Relaxed structures from a DFT study of these cases:
- tricarbonyl(trimethylenemethane)ruthenium adsorbed on amorphous SiO2 with 4.1 F per nm²
- the reaction Ru(tmm)(CO)3 → Ru(tmm)(CO)2* + CO (Ru(tmm)(CO)3 = tricarbonyl(trimethylenemethane)ruthenium) on amorphous SiO2 with 4.1 F per nm²

They can include metastable forms and reference structures, such as a clean host or a free molecule. Learned potentials proposed many of the starting structures, and made any amorphous part.

A slab (C7F6H12O57RuSi29), relaxed in r2SCAN+rVV10 with the first 34 atoms held:
112
Lattice="12.0481 0 0 -0.1842 12.0409 0 0 0 30" pbc="T T F"
H 6.495 8.504 6
H 1.397 2.37 6.221
H 5.891 4.253 6.189
H 11.44 11.547 6.236
O 0.269 11.59 6.618
O 0.771 2.226 6.933
O 8.161 3.645 7.092
H 10.634 4.226 7.212
Si 6.606 3.958 7.436
Si 6.571 8.685 7.449
Si 0.771 0.764 7.654
O 7.192 10.182 7.744
H 2.94 4.14 7.884
Si 9.444 3.98 8.027
O 5.941 2.668 8.148
O 7.549 7.546 8.092
O 5.076 8.57 8.086
O 2.237 0.405 8.21
O 6.488 5.182 8.481
O 9.145 0.083 8.704
O 11.695 0.874 8.784
O 9.067 5.368 8.81
O 3.884 10.753 8.875
O 9.703 2.679 8.951
Si 7.654 6.183 8.968
Si 7.948 10.878 9
Si 3.326 0.06 9.346
Si 10.2 1.178 9.301
Si 4.285 9.267 9.312
O 8.806 9.659 9.647
O 2.968 8.441 9.835
O 6.863 11.426 10.101
O 5.329 9.28 10.562
O 2.308 11.819 10.685
Si 3.012 4.3 9.331
O 2.989 5.893 9.483
O 4.469 1.166 9.661
Si 5.359 2.518 9.665
O 4.383 3.753 9.984
O 1.804 3.585 10.143
O 7.298 6.465 10.513
Si 2.839 7.03 10.591
O 6.532 2.622 10.795
O 10.343 1.094 10.902
Si 9.185 9.474 11.22
O 1.4 6.813 11.314
O 11.734 3.276 11.541
O 10.668 10.01 11.488
O 4.121 7.044 11.593
Si 1.302 3.319 11.661
O 9 7.959 11.739
Si 7.107 11.491 11.707
O 9.048 3.179 11.761
Si 10.46 2.363 11.911
Si 4.966 8.403 11.924
Si 7.613 2.441 11.987
Si 7.651 7.082 11.953
Si 2.002 0.296 12.13
O 7.957 0.866 12.057
O 8.158 10.351 12.099
O 1.969 1.931 12.213
O 0.311 11.834 12.324
O 6.402 7.959 12.525
O 1.69 4.581 12.631
O 5.856 11.341 12.73
Si 1.166 6.119 12.77
Si 11.433 10.606 12.778
O 3.99 9.27 12.876
O 7.964 5.908 13.011
O 0.294 9.37 13.281
O 2.736 11.625 13.264
O 10.739 1.827 13.399
O 11.695 6.102 13.374
O 7.127 2.791 13.496
O 4.727 4.654 13.622
O 1.911 7.174 13.771
O 10.395 11.239 13.869
Si 3.35 10.288 13.965
Si 1.134 8.496 14.361
Si 5.916 11.348 14.371
Si 10.306 0.694 14.455
Si 8.508 5.679 14.497
F 9.19 4.259 14.586
H 1.755 2.577 14.671
C 4.285 4.427 14.656
Si 7.417 1.89 14.825
F 7.117 10.452 14.844
O 6.243 0.795 14.943
O 8.785 1.028 14.86
Si 11.243 6.555 14.885
O 9.644 6.755 14.896
O 2.27 9.508 14.893
O 4.543 10.752 14.939
H 3.758 1.401 15.333
O -0.012 7.892 15.348
F 7.327 5.748 15.518
F 11.196 0.844 15.74
C 1.665 2.979 15.673
H 0.74 3.485 15.909
F 11.601 5.409 15.902
F 7.342 2.833 16.071
C 3.656 1.807 16.33
Ru 3.517 4.051 16.366
C 2.388 2.333 16.721
C 2.788 5.787 16.654
O 2.359 6.829 16.863
H 4.319 1.394 17.081
C 5.086 4.369 17.423
C 2.363 3.004 17.982
O 5.986 4.546 18.103
H 1.461 3.525 18.276
H 2.984 2.629 18.786

A slab (C7F6H12O57RuSi29), relaxed in r2SCAN+rVV10 with the first 34 atoms held:
112
Lattice="12.0481 0 0 -0.1842 12.0409 0 0 0 30" pbc="T T F"
H 6.495 8.504 6
H 1.397 2.37 6.221
H 5.891 4.253 6.189
H 11.44 11.547 6.236
O 0.269 11.59 6.618
O 0.771 2.226 6.933
O 8.161 3.645 7.092
H 10.634 4.226 7.212
Si 6.606 3.958 7.436
Si 6.571 8.685 7.449
Si 0.771 0.764 7.654
O 7.192 10.182 7.744
H 2.94 4.14 7.884
Si 9.444 3.98 8.027
O 5.941 2.668 8.148
O 7.549 7.546 8.092
O 5.076 8.57 8.086
O 2.237 0.405 8.21
O 6.488 5.182 8.481
O 9.145 0.083 8.704
O 11.695 0.874 8.784
O 9.067 5.368 8.81
O 3.884 10.753 8.875
O 9.703 2.679 8.951
Si 7.654 6.183 8.968
Si 7.948 10.878 9
Si 3.326 0.06 9.346
Si 10.2 1.178 9.301
Si 4.285 9.267 9.312
O 8.806 9.659 9.647
O 2.968 8.441 9.835
O 6.863 11.426 10.101
O 5.329 9.28 10.562
O 2.308 11.819 10.685
Si 3.01 4.294 9.33
O 2.994 5.888 9.477
O 4.47 1.165 9.661
Si 5.359 2.517 9.663
O 4.383 3.751 9.987
O 1.805 3.57 10.137
O 7.301 6.461 10.516
Si 2.839 7.026 10.581
O 6.535 2.624 10.788
O 10.346 1.098 10.902
Si 9.182 9.478 11.222
O 1.393 6.809 11.291
O 11.737 3.282 11.545
O 10.663 10.016 11.499
O 4.122 7.037 11.588
Si 1.307 3.312 11.66
O 9.001 7.962 11.737
Si 7.102 11.494 11.709
O 9.047 3.183 11.757
Si 10.461 2.37 11.91
Si 4.965 8.399 11.921
Si 7.613 2.445 11.981
Si 7.656 7.083 11.954
Si 2 0.289 12.133
O 7.955 0.87 12.057
O 8.15 10.351 12.099
O 1.96 1.921 12.214
O 0.316 11.812 12.344
O 6.4 7.953 12.523
O 1.717 4.585 12.606
O 5.851 11.35 12.731
Si 1.179 6.117 12.75
Si 11.412 10.606 12.801
O 3.99 9.265 12.872
O 7.972 5.917 13.018
O 0.229 9.354 13.342
O 2.739 11.62 13.265
O 10.731 1.836 13.399
O 11.715 6.085 13.367
O 7.108 2.811 13.481
O 1.925 7.191 13.728
O 10.368 11.257 13.874
Si 3.353 10.282 13.963
H 4.209 2.581 14.438
Si 1.133 8.478 14.364
Si 5.904 11.369 14.376
Si 10.281 0.713 14.458
Si 8.526 5.683 14.502
F 9.183 4.252 14.581
H 4.88 4.274 14.711
Si 7.39 1.914 14.819
O 6.208 0.826 14.928
O 8.758 1.052 14.85
Si 11.276 6.499 14.891
O 9.681 6.738 14.901
O 2.267 9.498 14.886
F 7.121 10.496 14.851
O 4.543 10.745 14.938
C 4.128 3.532 14.952
H 2.007 1.967 15.312
C 2.833 3.971 15.37
O 0.059 7.805 15.389
F 7.344 5.769 15.52
F 11.169 0.866 15.744
C 1.952 2.932 15.804
F 11.602 5.31 15.868
H 3.564 5.927 15.955
F 7.328 2.86 16.061
H 0.994 3.194 16.233
C 2.831 5.158 16.169
H 1.906 5.487 16.623
Ru 3.7 3.345 17.152
C 4.281 1.543 17.425
O 4.619 0.463 17.589
C 5.284 4.187 17.825
O 6.213 4.721 18.222
C 2.7 3.472 18.776
O 2.068 3.567 19.723

A slab (C7F6H12O57RuSi29), relaxed in r2SCAN+rVV10 with the first 34 atoms held:
112
Lattice="12.0481 0 0 -0.1842 12.0409 0 0 0 30" pbc="T T F"
H 6.495 8.504 6
H 1.397 2.37 6.221
H 5.891 4.253 6.189
H 11.44 11.547 6.236
O 0.269 11.59 6.618
O 0.771 2.226 6.933
O 8.161 3.645 7.092
H 10.634 4.226 7.212
Si 6.606 3.958 7.436
Si 6.571 8.685 7.449
Si 0.771 0.764 7.654
O 7.192 10.182 7.744
H 2.94 4.14 7.884
Si 9.444 3.98 8.027
O 5.941 2.668 8.148
O 7.549 7.546 8.092
O 5.076 8.57 8.086
O 2.237 0.405 8.21
O 6.488 5.182 8.481
O 9.145 0.083 8.704
O 11.695 0.874 8.784
O 9.067 5.368 8.81
O 3.884 10.753 8.875
O 9.703 2.679 8.951
Si 7.654 6.183 8.968
Si 7.948 10.878 9
Si 3.326 0.06 9.346
Si 10.2 1.178 9.301
Si 4.285 9.267 9.312
O 8.806 9.659 9.647
O 2.968 8.441 9.835
O 6.863 11.426 10.101
O 5.329 9.28 10.562
O 2.308 11.819 10.685
Si 3.008 4.296 9.331
O 2.996 5.891 9.473
O 4.471 1.164 9.661
Si 5.359 2.518 9.663
O 4.379 3.749 9.987
O 1.799 3.585 10.146
O 7.305 6.46 10.517
Si 2.843 7.026 10.58
O 6.537 2.627 10.785
O 10.35 1.098 10.902
Si 9.185 9.48 11.221
O 1.401 6.805 11.297
O 10.667 10.019 11.492
O 11.747 3.274 11.575
O 4.125 7.039 11.586
O 9.055 3.185 11.747
Si 1.317 3.313 11.673
O 9.004 7.965 11.739
Si 7.104 11.496 11.707
Si 10.463 2.364 11.918
Si 4.97 8.397 11.921
Si 7.619 2.451 11.975
Si 7.66 7.082 11.955
Si 2.004 0.293 12.133
O 7.953 0.872 12.057
O 8.155 10.355 12.099
O 1.985 1.925 12.211
O 0.313 11.831 12.342
O 6.405 7.953 12.524
O 1.736 4.584 12.623
O 5.849 11.344 12.724
Si 1.19 6.115 12.756
Si 11.417 10.615 12.791
O 3.997 9.259 12.881
O 7.984 5.919 13.021
O 0.255 9.368 13.317
O 2.738 11.612 13.26
O 10.702 1.821 13.408
O 11.725 6.08 13.374
O 7.13 2.82 13.477
O 1.928 7.189 13.74
O 4.907 4.798 13.794
O 10.366 11.246 13.87
Si 3.356 10.283 13.962
Si 1.137 8.491 14.353
Si 5.897 11.382 14.366
Si 10.265 0.696 14.466
Si 8.534 5.682 14.502
F 9.191 4.251 14.594
Si 7.387 1.917 14.81
C 4.403 4.485 14.775
O 6.188 0.846 14.899
O 8.741 1.038 14.865
Si 11.285 6.513 14.891
O 9.689 6.736 14.906
O 2.274 9.499 14.891
F 7.116 10.519 14.858
O 4.543 10.752 14.941
O 1.019 2.909 15.103
O 0.046 7.839 15.373
F 7.367 5.781 15.538
C 1.941 3.374 15.599
F 11.13 0.821 15.769
F 11.641 5.356 15.897
F 7.296 2.865 16.053
H 3.423 6.96 16.227
Ru 3.5 4.11 16.419
C 2.844 6.223 16.772
H 1.77 6.354 16.771
C 4.246 2.421 16.925
H 5.463 6.015 17.231
O 4.659 1.441 17.345
C 4.841 5.309 17.766
C 3.445 5.575 17.897
C 2.667 4.514 18.458
H 1.588 4.608 18.468
H 5.336 4.711 18.52
H 3.102 3.905 19.24

A slab (C7F6H12O57RuSi29), relaxed in r2SCAN+rVV10 with the first 34 atoms held:
112
Lattice="12.0481 0 0 -0.1842 12.0409 0 0 0 30" pbc="T T F"
H 6.495 8.504 6
H 1.397 2.37 6.221
H 5.891 4.253 6.189
H 11.44 11.547 6.236
O 0.269 11.59 6.618
O 0.771 2.226 6.933
O 8.161 3.645 7.092
H 10.634 4.226 7.212
Si 6.606 3.958 7.436
Si 6.571 8.685 7.449
Si 0.771 0.764 7.654
O 7.192 10.182 7.744
H 2.94 4.14 7.884
Si 9.444 3.98 8.027
O 5.941 2.668 8.148
O 7.549 7.546 8.092
O 5.076 8.57 8.086
O 2.237 0.405 8.21
O 6.488 5.182 8.481
O 9.145 0.083 8.704
O 11.695 0.874 8.784
O 9.067 5.368 8.81
O 3.884 10.753 8.875
O 9.703 2.679 8.951
Si 7.654 6.183 8.968
Si 7.948 10.878 9
Si 3.326 0.06 9.346
Si 10.2 1.178 9.301
Si 4.285 9.267 9.312
O 8.806 9.659 9.647
O 2.968 8.441 9.835
O 6.863 11.426 10.101
O 5.329 9.28 10.562
O 2.308 11.819 10.685
Si 3.006 4.297 9.332
O 2.991 5.891 9.482
O 4.471 1.164 9.66
Si 5.358 2.518 9.662
O 4.378 3.749 9.986
O 1.797 3.587 10.147
O 7.304 6.461 10.517
Si 2.841 7.029 10.587
O 6.536 2.626 10.786
O 10.351 1.098 10.901
Si 9.185 9.476 11.221
O 1.401 6.817 11.309
O 10.668 10.015 11.484
O 11.745 3.276 11.576
O 4.123 7.042 11.592
O 9.056 3.183 11.749
Si 1.314 3.318 11.674
O 9.003 7.962 11.741
Si 7.107 11.494 11.707
Si 10.464 2.361 11.918
Si 4.969 8.401 11.924
O 7.96 0.869 12.049
Si 7.622 2.446 11.971
Si 7.656 7.082 11.957
Si 2.004 0.299 12.131
O 8.155 10.352 12.099
O 1.986 1.93 12.209
O 0.312 11.837 12.332
O 6.404 7.958 12.524
O 1.729 4.59 12.624
O 5.854 11.353 12.73
Si 1.181 6.121 12.764
Si 11.431 10.607 12.777
O 3.998 9.267 12.881
O 7.968 5.915 13.023
O 0.288 9.367 13.281
O 2.738 11.621 13.259
O 10.705 1.811 13.404
O 11.713 6.089 13.372
O 7.133 2.802 13.478
O 1.921 7.179 13.765
O 10.384 11.228 13.866
O 4.913 4.758 13.973
Si 3.351 10.289 13.962
Si 1.136 8.496 14.356
Si 5.899 11.374 14.371
Si 10.28 0.678 14.458
Si 8.525 5.67 14.501
F 9.198 4.245 14.576
Si 7.406 1.898 14.805
O 6.204 0.831 14.929
O 8.753 1.011 14.856
C 4.337 4.515 14.933
Si 11.268 6.535 14.886
O 9.669 6.735 14.904
O 2.267 9.512 14.889
F 7.109 10.497 14.858
O 4.536 10.76 14.943
O 0.962 2.898 15.051
O 0.002 7.879 15.347
F 7.364 5.739 15.546
C 1.823 3.421 15.595
F 11.141 0.807 15.764
F 11.643 5.39 15.897
F 7.333 2.847 16.052
Ru 3.31 4.188 16.516
C 2.726 5.99 16.712
H 5.112 1.982 16.812
O 2.413 7.075 16.909
H 3.411 1.415 17.208
C 4.139 2.219 17.214
H 5.919 4.155 17.655
C 4.931 4.335 18.059
C 4.036 3.231 18.218
H 1.944 2.804 18.606
C 2.7 3.579 18.587
H 4.828 5.187 18.72
H 2.542 4.416 19.255

A slab (C7F6H12O57RuSi29), relaxed in r2SCAN+rVV10 with the first 34 atoms held:
112
Lattice="12.0481 0 0 -0.1842 12.0409 0 0 0 30" pbc="T T F"
H 6.495 8.504 6
H 1.397 2.37 6.221
H 5.891 4.253 6.189
H 11.44 11.547 6.236
O 0.269 11.59 6.618
O 0.771 2.226 6.933
O 8.161 3.645 7.092
H 10.634 4.226 7.212
Si 6.606 3.958 7.436
Si 6.571 8.685 7.449
Si 0.771 0.764 7.654
O 7.192 10.182 7.744
H 2.94 4.14 7.884
Si 9.444 3.98 8.027
O 5.941 2.668 8.148
O 7.549 7.546 8.092
O 5.076 8.57 8.086
O 2.237 0.405 8.21
O 6.488 5.182 8.481
O 9.145 0.083 8.704
O 11.695 0.874 8.784
O 9.067 5.368 8.81
O 3.884 10.753 8.875
O 9.703 2.679 8.951
Si 7.654 6.183 8.968
Si 7.948 10.878 9
Si 3.326 0.06 9.346
Si 10.2 1.178 9.301
Si 4.285 9.267 9.312
O 8.806 9.659 9.647
O 2.968 8.441 9.835
O 6.863 11.426 10.101
O 5.329 9.28 10.562
O 2.308 11.819 10.685
Si 3.01 4.294 9.33
O 2.994 5.888 9.477
O 4.47 1.165 9.661
Si 5.359 2.517 9.663
O 4.383 3.751 9.987
O 1.805 3.571 10.137
O 7.301 6.461 10.516
Si 2.839 7.026 10.581
O 6.535 2.624 10.788
O 10.346 1.098 10.902
Si 9.183 9.478 11.222
O 1.394 6.808 11.291
O 11.737 3.282 11.545
O 10.663 10.016 11.499
O 4.122 7.037 11.588
Si 1.307 3.312 11.661
O 9.001 7.963 11.737
Si 7.102 11.495 11.709
O 9.048 3.184 11.756
Si 10.461 2.37 11.91
Si 4.965 8.399 11.921
Si 7.614 2.446 11.981
Si 7.657 7.083 11.954
Si 2 0.289 12.133
O 7.955 0.87 12.057
O 8.15 10.351 12.099
O 1.961 1.921 12.214
O 0.316 11.812 12.344
O 6.4 7.953 12.523
O 1.717 4.584 12.607
O 5.85 11.349 12.731
Si 1.18 6.117 12.75
Si 11.412 10.606 12.802
O 3.99 9.264 12.873
O 7.973 5.917 13.018
O 0.229 9.354 13.343
O 2.739 11.619 13.265
O 10.731 1.836 13.399
O 11.716 6.085 13.367
O 7.109 2.812 13.481
O 1.925 7.191 13.728
O 10.368 11.258 13.875
Si 3.353 10.282 13.964
H 4.219 2.6 14.445
Si 1.133 8.478 14.364
Si 5.903 11.37 14.375
Si 10.281 0.713 14.458
Si 8.526 5.683 14.502
F 9.184 4.251 14.581
H 4.877 4.298 14.718
Si 7.39 1.915 14.819
O 6.207 0.828 14.925
O 8.757 1.053 14.85
Si 11.277 6.498 14.891
O 9.681 6.738 14.901
O 2.268 9.498 14.886
F 7.121 10.498 14.851
O 4.542 10.746 14.938
C 4.132 3.549 14.961
H 2.025 1.967 15.327
C 2.835 3.977 15.383
O 0.059 7.804 15.39
F 7.344 5.769 15.52
F 11.168 0.866 15.744
C 1.963 2.931 15.819
F 11.602 5.308 15.867
H 3.552 5.939 15.969
F 7.327 2.861 16.061
C 2.827 5.163 16.184
H 1.004 3.186 16.25
H 1.9 5.483 16.643
Ru 3.713 3.355 17.162
C 4.308 1.559 17.434
O 4.657 0.481 17.597
C 5.294 4.208 17.829
O 6.22 4.747 18.225
C 2.718 3.474 18.789
O 2.088 3.566 19.738

A slab (C7F6H12O57RuSi29), relaxed in r2SCAN+rVV10 with the first 34 atoms held:
112
Lattice="12.0481 0 0 -0.1842 12.0409 0 0 0 30" pbc="T T F"
H 6.495 8.504 6
H 1.397 2.37 6.221
H 5.891 4.253 6.189
H 11.44 11.547 6.236
O 0.269 11.59 6.618
O 0.771 2.226 6.933
O 8.161 3.645 7.092
H 10.634 4.226 7.212
Si 6.606 3.958 7.436
Si 6.571 8.685 7.449
Si 0.771 0.764 7.654
O 7.192 10.182 7.744
H 2.94 4.14 7.884
Si 9.444 3.98 8.027
O 5.941 2.668 8.148
O 7.549 7.546 8.092
O 5.076 8.57 8.086
O 2.237 0.405 8.21
O 6.488 5.182 8.481
O 9.145 0.083 8.704
O 11.695 0.874 8.784
O 9.067 5.368 8.81
O 3.884 10.753 8.875
O 9.703 2.679 8.951
Si 7.654 6.183 8.968
Si 7.948 10.878 9
Si 3.326 0.06 9.346
Si 10.2 1.178 9.301
Si 4.285 9.267 9.312
O 8.806 9.659 9.647
O 2.968 8.441 9.835
O 6.863 11.426 10.101
O 5.329 9.28 10.562
O 2.308 11.819 10.685
Si 3.012 4.298 9.33
O 3.004 5.892 9.477
O 4.471 1.164 9.659
Si 5.36 2.516 9.663
O 4.381 3.748 9.989
O 1.799 3.591 10.141
O 7.301 6.461 10.516
Si 2.84 7.028 10.582
O 6.535 2.622 10.79
O 10.345 1.096 10.902
Si 9.186 9.474 11.22
O 1.39 6.81 11.284
O 11.732 3.281 11.548
O 10.669 10.009 11.484
O 4.118 7.04 11.595
Si 1.301 3.317 11.66
O 9.002 7.959 11.739
Si 7.105 11.489 11.708
O 9.049 3.177 11.764
Si 10.462 2.362 11.915
Si 4.964 8.403 11.924
Si 7.615 2.439 11.982
Si 7.655 7.082 11.956
Si 2.003 0.297 12.133
O 7.959 0.864 12.056
O 8.155 10.349 12.098
O 1.964 1.93 12.205
O 0.313 11.827 12.329
O 6.4 7.955 12.522
O 1.695 4.591 12.619
Si 1.155 6.129 12.744
O 5.853 11.346 12.729
Si 11.43 10.602 12.779
O 3.992 9.269 12.877
O 7.963 5.912 13.019
O 0.274 9.362 13.296
O 2.737 11.62 13.26
O 10.739 1.823 13.403
O 11.688 6.104 13.352
O 7.114 2.794 13.487
O 1.908 7.18 13.738
O 10.381 11.236 13.859
Si 3.348 10.287 13.966
H 3.515 4.077 14.265
Si 1.134 8.487 14.361
Si 5.906 11.355 14.371
Si 10.295 0.687 14.45
Si 8.514 5.671 14.504
F 9.186 4.244 14.575
O 8.774 1.031 14.849
Si 7.411 1.893 14.818
F 7.115 10.468 14.842
O 6.231 0.804 14.942
Si 11.258 6.529 14.879
O 9.659 6.734 14.907
O 2.266 9.505 14.888
O 4.54 10.749 14.942
H 4.91 3.111 14.957
C 3.867 3.38 15.015
H 1.22 3.653 15.035
O 0.008 7.859 15.354
F 7.336 5.737 15.526
C 2.939 2.448 15.58
F 11.168 0.817 15.749
C 1.617 2.961 15.764
F 11.634 5.357 15.856
F 7.324 2.839 16.06
H 0.89 2.368 16.302
H 4.469 1.342 16.651
C 3.438 1.666 16.667
O 2.566 6.817 16.678
C 2.794 5.704 16.838
Ru 3.19 3.858 17.092
H 2.745 1.04 17.216
C 4.915 4.149 17.877
O 5.947 4.311 18.34
C 2.232 3.664 18.738
O 1.641 3.514 19.704

A slab (C6F6H12O56RuSi29), relaxed in r2SCAN+rVV10 with the first 34 atoms held:
110
Lattice="12.0481 0 0 -0.1842 12.0409 0 0 0 30" pbc="T T F"
H 6.495 8.504 6
H 1.397 2.37 6.221
H 5.891 4.253 6.189
H 11.44 11.547 6.236
O 0.269 11.59 6.618
O 0.771 2.226 6.933
O 8.161 3.645 7.092
H 10.634 4.226 7.212
Si 6.606 3.958 7.436
Si 6.571 8.685 7.449
Si 0.771 0.764 7.654
O 7.192 10.182 7.744
H 2.94 4.14 7.884
Si 9.444 3.98 8.027
O 5.941 2.668 8.148
O 7.549 7.546 8.092
O 5.076 8.57 8.086
O 2.237 0.405 8.21
O 6.488 5.182 8.481
O 9.145 0.083 8.704
O 11.695 0.874 8.784
O 9.067 5.368 8.81
O 3.884 10.753 8.875
O 9.703 2.679 8.951
Si 7.654 6.183 8.968
Si 7.948 10.878 9
Si 3.326 0.06 9.346
Si 10.2 1.178 9.301
Si 4.285 9.267 9.312
O 8.806 9.659 9.647
O 2.968 8.441 9.835
O 6.863 11.426 10.101
O 5.329 9.28 10.562
O 2.308 11.819 10.685
Si 3.01 4.295 9.331
O 3.001 5.89 9.472
O 4.47 1.164 9.658
Si 5.359 2.515 9.662
O 4.381 3.748 9.988
O 1.801 3.589 10.15
O 7.309 6.454 10.52
Si 2.848 7.025 10.579
O 6.537 2.621 10.783
O 10.346 1.097 10.902
Si 9.178 9.481 11.224
O 1.404 6.803 11.293
O 10.657 10.018 11.509
O 11.73 3.279 11.551
O 4.128 7.035 11.587
Si 1.298 3.309 11.668
O 9.006 7.963 11.738
Si 7.097 11.498 11.709
O 9.044 3.182 11.763
Si 10.455 2.363 11.918
Si 4.974 8.396 11.92
Si 7.609 2.444 11.982
Si 7.664 7.081 11.957
Si 1.999 0.285 12.135
O 7.958 0.87 12.057
O 8.138 10.347 12.098
O 1.955 1.919 12.213
O 0.317 11.805 12.349
O 6.406 7.948 12.521
O 1.697 4.576 12.635
Si 1.17 6.114 12.746
O 5.836 11.372 12.72
Si 11.401 10.613 12.813
O 4.001 9.262 12.869
O 7.987 5.924 13.032
O 11.696 6.117 13.344
O 2.741 11.61 13.256
O 10.724 1.828 13.405
O 0.213 9.353 13.361
O 7.088 2.814 13.474
O 1.907 7.17 13.749
O 10.355 11.263 13.879
Si 3.367 10.284 13.957
Si 1.142 8.485 14.358
Si 5.899 11.385 14.366
Si 10.262 0.715 14.475
Si 8.519 5.671 14.519
F 9.169 4.235 14.592
Si 7.368 1.927 14.82
F 7.119 10.504 14.807
O 6.19 0.836 14.934
O 8.741 1.079 14.851
Si 11.279 6.472 14.885
O 9.691 6.702 14.942
O 2.292 9.478 14.869
O 4.547 10.747 14.938
O 0.056 7.8 15.394
F 7.346 5.773 15.54
F 11.149 0.873 15.758
F 11.703 5.278 15.813
F 7.278 2.886 16.051
O 9.145 10.573 16.768
C 10.086 9.92 16.898
C 0.711 10.477 17.118
O 1.368 11.421 17.095
Ru 11.643 8.98 17.375
H 10.909 6.257 17.988
H 1.293 6.805 18.126
C 10.702 7.224 18.435
C 1.023 7.741 18.605
H 9.681 7.393 18.751
C 11.755 7.891 19.126
H 1.833 8.302 19.054
C 11.43 9.254 19.486
H 10.419 9.476 19.806
H 0.154 9.867 19.936
